Relaxed structures from a DFT study of these cases:
- TaCl5 adsorbed on bare Ru(0001)
- the reaction TaCl5 → TaCl4* + Cl* on bare Ru(0001)

They can include metastable forms and reference structures, such as a clean host or a free molecule. Learned potentials proposed many of the starting structures, and made any amorphous part.

A slab (Cl5Ru64Ta), relaxed in r2SCAN+rVV10 with the first 32 atoms held:
70
Lattice="10.788 0 0 -5.394 9.3427 0 0 0 25" pbc="T T F"
Ru 0 1.557 6
Ru 2.697 1.557 6
Ru 5.394 1.557 6
Ru 8.091 1.557 6
Ru -1.348 3.893 6
Ru 1.348 3.893 6
Ru 4.045 3.893 6
Ru 6.743 3.893 6
Ru -2.697 6.228 6
Ru 0 6.228 6
Ru 2.697 6.228 6
Ru 5.394 6.228 6
Ru -4.045 8.564 6
Ru -1.348 8.564 6
Ru 1.348 8.564 6
Ru 4.045 8.564 6
Ru 1.348 0.779 8.126
Ru 4.045 0.779 8.126
Ru 6.743 0.779 8.126
Ru 9.44 0.779 8.126
Ru 0 3.114 8.126
Ru 2.697 3.114 8.126
Ru 5.394 3.114 8.126
Ru 8.091 3.114 8.126
Ru -1.348 5.45 8.126
Ru 1.348 5.45 8.126
Ru 4.045 5.45 8.126
Ru 6.743 5.45 8.126
Ru -2.697 7.786 8.126
Ru 0 7.786 8.126
Ru 2.697 7.786 8.126
Ru 5.394 7.786 8.126
Ru 0.004 1.538 10.242
Ru 8.093 1.559 10.249
Ru -1.378 3.91 10.184
Ru 1.367 3.899 10.241
Ru 0 6.226 10.249
Ru 1.353 8.562 10.249
Ru 2.689 1.562 10.276
Ru 5.388 1.561 10.251
Ru 4.049 3.891 10.25
Ru 6.739 3.892 10.273
Ru -2.698 6.232 10.273
Ru 2.698 6.229 10.26
Ru 5.391 6.23 10.274
Ru -4.043 8.563 10.25
Ru -1.355 8.568 10.252
Ru 4.046 8.563 10.26
Ru -0.007 3.118 12.21
Ru 4.073 0.763 12.289
Ru 6.709 0.765 12.289
Ru 9.388 0.778 12.325
Ru 5.411 3.115 12.294
Ru 8.093 3.084 12.325
Ru -1.321 5.463 12.325
Ru 1.324 5.495 12.324
Ru 4.075 5.47 12.297
Ru 6.722 5.461 12.304
Ru -2.689 7.771 12.294
Ru -0.005 7.822 12.289
Ru 2.7 7.783 12.294
Ru 5.392 7.751 12.298
Ru 1.368 0.745 12.408
Ru 2.735 3.114 12.408
Cl 9.045 2.014 14.472
Ta 0.776 2.664 14.533
Cl 0.081 5.171 14.472
Cl 1.313 0.358 14.811
Cl 3.042 3.352 14.811
Cl 0.309 2.938 16.834

A slab (Cl5Ru64Ta), relaxed in r2SCAN+rVV10 with the first 32 atoms held:
70
Lattice="10.788 0 0 -5.394 9.3427 0 0 0 25" pbc="T T F"
Ru 0 1.557 6
Ru 2.697 1.557 6
Ru 5.394 1.557 6
Ru 8.091 1.557 6
Ru -1.348 3.893 6
Ru 1.348 3.893 6
Ru 4.045 3.893 6
Ru 6.743 3.893 6
Ru -2.697 6.228 6
Ru 0 6.228 6
Ru 2.697 6.228 6
Ru 5.394 6.228 6
Ru -4.045 8.564 6
Ru -1.348 8.564 6
Ru 1.348 8.564 6
Ru 4.045 8.564 6
Ru 1.348 0.779 8.126
Ru 4.045 0.779 8.126
Ru 6.743 0.779 8.126
Ru 9.44 0.779 8.126
Ru 0 3.114 8.126
Ru 2.697 3.114 8.126
Ru 5.394 3.114 8.126
Ru 8.091 3.114 8.126
Ru -1.348 5.45 8.126
Ru 1.348 5.45 8.126
Ru 4.045 5.45 8.126
Ru 6.743 5.45 8.126
Ru -2.697 7.786 8.126
Ru 0 7.786 8.126
Ru 2.697 7.786 8.126
Ru 5.394 7.786 8.126
Ru 2.712 1.569 10.196
Ru -4.049 8.545 10.195
Ru 5.395 1.548 10.266
Ru -0.007 1.562 10.261
Ru 8.098 1.561 10.26
Ru -1.348 3.885 10.259
Ru 1.342 3.892 10.278
Ru 4.047 3.905 10.251
Ru 6.746 3.891 10.274
Ru -2.689 6.232 10.266
Ru -0.002 6.229 10.252
Ru 2.692 6.232 10.265
Ru 5.384 6.221 10.251
Ru -1.345 8.563 10.271
Ru 1.347 8.566 10.252
Ru 4.043 8.57 10.277
Ru 1.371 0.765 12.223
Ru 4.017 0.795 12.326
Ru 6.721 0.79 12.293
Ru 2.722 3.115 12.313
Ru 5.425 3.133 12.289
Ru 8.053 3.136 12.305
Ru 6.741 5.414 12.289
Ru -1.369 5.463 12.292
Ru 1.358 5.486 12.301
Ru 4.035 5.456 12.297
Ru -2.725 7.803 12.327
Ru 0.018 7.775 12.306
Ru 2.672 7.759 12.301
Ru 5.406 7.765 12.313
Ru 9.382 0.754 12.41
Ru -0.007 3.177 12.41
Ta 0.542 1.25 14.514
Cl 3.104 1.912 14.471
Cl -4.142 8.04 14.469
Cl 9.072 0.543 14.815
Cl 0.019 3.557 14.814
Cl 1.031 0.966 16.807

A slab (Cl5Ru64Ta), relaxed in r2SCAN+rVV10 with the first 32 atoms held:
70
Lattice="10.788 0 0 -5.394 9.3427 0 0 0 25" pbc="T T F"
Ru 0 1.557 6
Ru 2.697 1.557 6
Ru 5.394 1.557 6
Ru 8.091 1.557 6
Ru -1.348 3.893 6
Ru 1.348 3.893 6
Ru 4.045 3.893 6
Ru 6.743 3.893 6
Ru -2.697 6.228 6
Ru 0 6.228 6
Ru 2.697 6.228 6
Ru 5.394 6.228 6
Ru -4.045 8.564 6
Ru -1.348 8.564 6
Ru 1.348 8.564 6
Ru 4.045 8.564 6
Ru 1.348 0.779 8.126
Ru 4.045 0.779 8.126
Ru 6.743 0.779 8.126
Ru 9.44 0.779 8.126
Ru 0 3.114 8.126
Ru 2.697 3.114 8.126
Ru 5.394 3.114 8.126
Ru 8.091 3.114 8.126
Ru -1.348 5.45 8.126
Ru 1.348 5.45 8.126
Ru 4.045 5.45 8.126
Ru 6.743 5.45 8.126
Ru -2.697 7.786 8.126
Ru 0 7.786 8.126
Ru 2.697 7.786 8.126
Ru 5.394 7.786 8.126
Ru -0.006 1.553 10.225
Ru 5.385 1.556 10.241
Ru 8.09 1.558 10.248
Ru -2.705 6.232 10.247
Ru 2.706 6.239 10.204
Ru 1.348 8.566 10.246
Ru 2.691 1.568 10.262
Ru -1.337 3.901 10.275
Ru 1.335 3.898 10.287
Ru 4.033 3.895 10.255
Ru 6.742 3.891 10.256
Ru -0.009 6.226 10.252
Ru 5.395 6.23 10.265
Ru -4.044 8.565 10.266
Ru -1.352 8.568 10.263
Ru 4.042 8.57 10.27
Ru 1.35 0.741 12.291
Ru 4.046 0.772 12.293
Ru 6.724 0.811 12.291
Ru 9.432 0.755 12.287
Ru 5.408 3.114 12.288
Ru 8.043 3.101 12.283
Ru 4.08 5.454 12.288
Ru 6.708 5.451 12.29
Ru -2.724 7.811 12.294
Ru 0.001 7.833 12.307
Ru 2.702 7.79 12.303
Ru 5.407 7.79 12.298
Ru -0.058 3.066 12.417
Ru 2.722 3.117 12.354
Ru -1.399 5.455 12.369
Ru 1.348 5.487 12.354
Cl 1.387 7.008 14.379
Ta 0.603 4.497 14.556
Cl -0.388 2.308 14.719
Cl 2.825 3.457 14.747
Cl -1.592 5.516 14.777
Cl 0.831 4.795 16.892

A slab (Cl5Ru64Ta), relaxed in r2SCAN+rVV10 with the first 32 atoms held:
70
Lattice="10.788 0 0 -5.394 9.3427 0 0 0 25" pbc="T T F"
Ru 0 1.557 6
Ru 2.697 1.557 6
Ru 5.394 1.557 6
Ru 8.091 1.557 6
Ru -1.348 3.893 6
Ru 1.348 3.893 6
Ru 4.045 3.893 6
Ru 6.743 3.893 6
Ru -2.697 6.228 6
Ru 0 6.228 6
Ru 2.697 6.228 6
Ru 5.394 6.228 6
Ru -4.045 8.564 6
Ru -1.348 8.564 6
Ru 1.348 8.564 6
Ru 4.045 8.564 6
Ru 1.348 0.779 8.126
Ru 4.045 0.779 8.126
Ru 6.743 0.779 8.126
Ru 9.44 0.779 8.126
Ru 0 3.114 8.126
Ru 2.697 3.114 8.126
Ru 5.394 3.114 8.126
Ru 8.091 3.114 8.126
Ru -1.348 5.45 8.126
Ru 1.348 5.45 8.126
Ru 4.045 5.45 8.126
Ru 6.743 5.45 8.126
Ru -2.697 7.786 8.126
Ru 0 7.786 8.126
Ru 2.697 7.786 8.126
Ru 5.394 7.786 8.126
Ru -1.357 3.899 10.247
Ru 4.046 3.901 10.218
Ru 2.695 6.23 10.248
Ru -4.053 8.556 10.21
Ru 1.342 8.569 10.241
Ru 0.008 1.567 10.261
Ru 2.683 1.567 10.288
Ru 5.38 1.559 10.259
Ru 8.088 1.556 10.261
Ru 1.346 3.88 10.269
Ru 6.743 3.893 10.265
Ru -2.698 6.227 10.262
Ru 0 6.232 10.259
Ru 5.382 6.234 10.276
Ru -1.357 8.576 10.259
Ru 4.044 8.564 10.25
Ru 6.753 0.784 12.29
Ru 9.386 0.775 12.285
Ru 5.43 3.132 12.287
Ru 8.058 3.118 12.292
Ru 6.746 5.444 12.295
Ru -1.365 5.478 12.29
Ru 1.327 5.499 12.285
Ru 4.058 5.458 12.294
Ru -2.69 7.746 12.283
Ru 0.004 7.773 12.289
Ru 2.667 7.799 12.293
Ru 5.399 7.779 12.304
Ru 1.291 0.743 12.386
Ru 4.065 0.764 12.356
Ru -0.04 3.14 12.364
Ru 2.702 3.189 12.404
Ta 1.967 1.924 14.566
Cl 3.199 4.044 14.642
Cl -4.782 9.147 14.56
Cl 4.048 0.667 14.771
Cl -0.126 3.163 14.776
Cl 1.929 1.848 16.935

A slab (Cl5Ru64Ta), relaxed in r2SCAN+rVV10 with the first 32 atoms held:
70
Lattice="10.788 0 0 -5.394 9.3427 0 0 0 25" pbc="T T F"
Ru 0 1.557 6
Ru 2.697 1.557 6
Ru 5.394 1.557 6
Ru 8.091 1.557 6
Ru -1.348 3.893 6
Ru 1.348 3.893 6
Ru 4.045 3.893 6
Ru 6.743 3.893 6
Ru -2.697 6.228 6
Ru 0 6.228 6
Ru 2.697 6.228 6
Ru 5.394 6.228 6
Ru -4.045 8.564 6
Ru -1.348 8.564 6
Ru 1.348 8.564 6
Ru 4.045 8.564 6
Ru 1.348 0.779 8.126
Ru 4.045 0.779 8.126
Ru 6.743 0.779 8.126
Ru 9.44 0.779 8.126
Ru 0 3.114 8.126
Ru 2.697 3.114 8.126
Ru 5.394 3.114 8.126
Ru 8.091 3.114 8.126
Ru -1.348 5.45 8.126
Ru 1.348 5.45 8.126
Ru 4.045 5.45 8.126
Ru 6.743 5.45 8.126
Ru -2.697 7.786 8.126
Ru 0 7.786 8.126
Ru 2.697 7.786 8.126
Ru 5.394 7.786 8.126
Ru 5.389 1.558 10.243
Ru -1.364 3.899 10.197
Ru 4.048 3.896 10.224
Ru 1.347 8.558 10.245
Ru 0.01 1.57 10.26
Ru 2.687 1.563 10.27
Ru 8.09 1.558 10.259
Ru 1.346 3.879 10.285
Ru 6.738 3.883 10.265
Ru -2.699 6.24 10.256
Ru -0.001 6.222 10.274
Ru 2.692 6.221 10.255
Ru 5.391 6.233 10.264
Ru -4.043 8.559 10.251
Ru -1.346 8.566 10.262
Ru 4.042 8.569 10.256
Ru 4.071 0.738 12.291
Ru 6.733 0.757 12.294
Ru 9.411 0.758 12.288
Ru 5.416 3.132 12.285
Ru 8.088 3.105 12.303
Ru -1.378 5.461 12.309
Ru 4.084 5.477 12.287
Ru 6.719 5.467 12.286
Ru -2.683 7.774 12.292
Ru -0.009 7.806 12.293
Ru 2.713 7.805 12.288
Ru 5.386 7.761 12.287
Ru 1.335 0.748 12.353
Ru -0.058 3.094 12.387
Ru 2.785 3.082 12.401
Ru 1.37 5.493 12.361
Cl -1.321 3.871 14.374
Ta 1.254 3.241 14.536
Cl 1.02 0.795 14.75
Cl 3.649 2.914 14.685
Cl 1.52 5.649 14.769
Cl 0.903 3.204 16.876

A slab (Cl5Ru64Ta), relaxed in r2SCAN+rVV10 with the first 32 atoms held:
70
Lattice="10.788 0 0 -5.394 9.3427 0 0 0 25" pbc="T T F"
Ru 0 1.557 6
Ru 2.697 1.557 6
Ru 5.394 1.557 6
Ru 8.091 1.557 6
Ru -1.348 3.893 6
Ru 1.348 3.893 6
Ru 4.045 3.893 6
Ru 6.743 3.893 6
Ru -2.697 6.228 6
Ru 0 6.228 6
Ru 2.697 6.228 6
Ru 5.394 6.228 6
Ru -4.045 8.564 6
Ru -1.348 8.564 6
Ru 1.348 8.564 6
Ru 4.045 8.564 6
Ru 1.348 0.779 8.126
Ru 4.045 0.779 8.126
Ru 6.743 0.779 8.126
Ru 9.44 0.779 8.126
Ru 0 3.114 8.126
Ru 2.697 3.114 8.126
Ru 5.394 3.114 8.126
Ru 8.091 3.114 8.126
Ru -1.348 5.45 8.126
Ru 1.348 5.45 8.126
Ru 4.045 5.45 8.126
Ru 6.743 5.45 8.126
Ru -2.697 7.786 8.126
Ru 0 7.786 8.126
Ru 2.697 7.786 8.126
Ru 5.394 7.786 8.126
Ru 1.352 3.897 10.247
Ru 6.735 3.903 10.212
Ru -2.7 6.23 10.248
Ru -4.048 8.564 10.248
Ru -1.346 8.569 10.241
Ru 4.047 8.559 10.215
Ru -0.015 1.567 10.267
Ru 2.695 1.556 10.259
Ru 5.403 1.56 10.258
Ru 8.1 1.564 10.285
Ru -1.349 3.881 10.264
Ru 4.04 3.893 10.263
Ru -0.004 6.232 10.26
Ru 2.693 6.229 10.264
Ru 5.401 6.236 10.278
Ru 1.353 8.574 10.259
Ru 1.395 0.772 12.284
Ru 4.028 0.781 12.289
Ru 2.724 3.117 12.291
Ru 5.35 3.127 12.284
Ru 4.034 5.449 12.296
Ru -1.334 5.499 12.287
Ru 1.364 5.477 12.29
Ru 6.727 5.451 12.3
Ru 2.689 7.747 12.285
Ru -2.676 7.805 12.292
Ru -0.008 7.777 12.289
Ru 5.385 7.774 12.298
Ru 9.493 0.737 12.4
Ru 6.716 0.769 12.356
Ru 0.035 3.138 12.365
Ru 8.079 3.184 12.389
Ta 8.819 2.011 14.562
Cl 7.664 4.233 14.572
Cl 4.682 9.233 14.625
Cl 6.698 0.822 14.771
Cl 0.147 3.21 14.773
Cl 8.778 2.051 16.933

A slab (Cl5Ru64Ta), relaxed in r2SCAN+rVV10 with the first 32 atoms held:
70
Lattice="10.788 0 0 -5.394 9.3427 0 0 0 25" pbc="T T F"
Ru 0 1.557 6
Ru 2.697 1.557 6
Ru 5.394 1.557 6
Ru 8.091 1.557 6
Ru -1.348 3.893 6
Ru 1.348 3.893 6
Ru 4.045 3.893 6
Ru 6.743 3.893 6
Ru -2.697 6.228 6
Ru 0 6.228 6
Ru 2.697 6.228 6
Ru 5.394 6.228 6
Ru -4.045 8.564 6
Ru -1.348 8.564 6
Ru 1.348 8.564 6
Ru 4.045 8.564 6
Ru 1.348 0.779 8.126
Ru 4.045 0.779 8.126
Ru 6.743 0.779 8.126
Ru 9.44 0.779 8.126
Ru 0 3.114 8.126
Ru 2.697 3.114 8.126
Ru 5.394 3.114 8.126
Ru 8.091 3.114 8.126
Ru -1.348 5.45 8.126
Ru 1.348 5.45 8.126
Ru 4.045 5.45 8.126
Ru 6.743 5.45 8.126
Ru -2.697 7.786 8.126
Ru 0 7.786 8.126
Ru 2.697 7.786 8.126
Ru 5.394 7.786 8.126
Ru -1.362 3.898 10.201
Ru 1.355 3.896 10.235
Ru -4.044 8.562 10.249
Ru 0 1.554 10.257
Ru 2.686 1.566 10.272
Ru 5.395 1.556 10.266
Ru 8.097 1.556 10.259
Ru 4.052 3.884 10.258
Ru 6.733 3.891 10.263
Ru -2.695 6.237 10.26
Ru 0.004 6.224 10.253
Ru 2.688 6.228 10.252
Ru 5.396 6.227 10.255
Ru -1.351 8.564 10.256
Ru 1.344 8.567 10.253
Ru 4.043 8.577 10.258
Ru 4.08 0.772 12.292
Ru 6.716 0.789 12.295
Ru 5.419 3.095 12.294
Ru 8.074 3.138 12.291
Ru -0.023 3.17 12.321
Ru -1.346 5.445 12.298
Ru 6.778 5.437 12.292
Ru 1.299 5.459 12.297
Ru 4.062 5.46 12.291
Ru -2.68 7.754 12.288
Ru -0.01 7.786 12.298
Ru 2.692 7.769 12.306
Ru 5.392 7.753 12.301
Ru 1.393 0.731 12.354
Ru 9.406 0.794 12.367
Ru 2.715 3.128 12.361
Cl 4.054 6.963 14.235
Ta 0.418 2.446 14.543
Cl 1.637 0.335 14.744
Cl 9.234 1.05 14.822
Cl 2.629 3.435 14.813
Cl -0.474 4.026 15.956
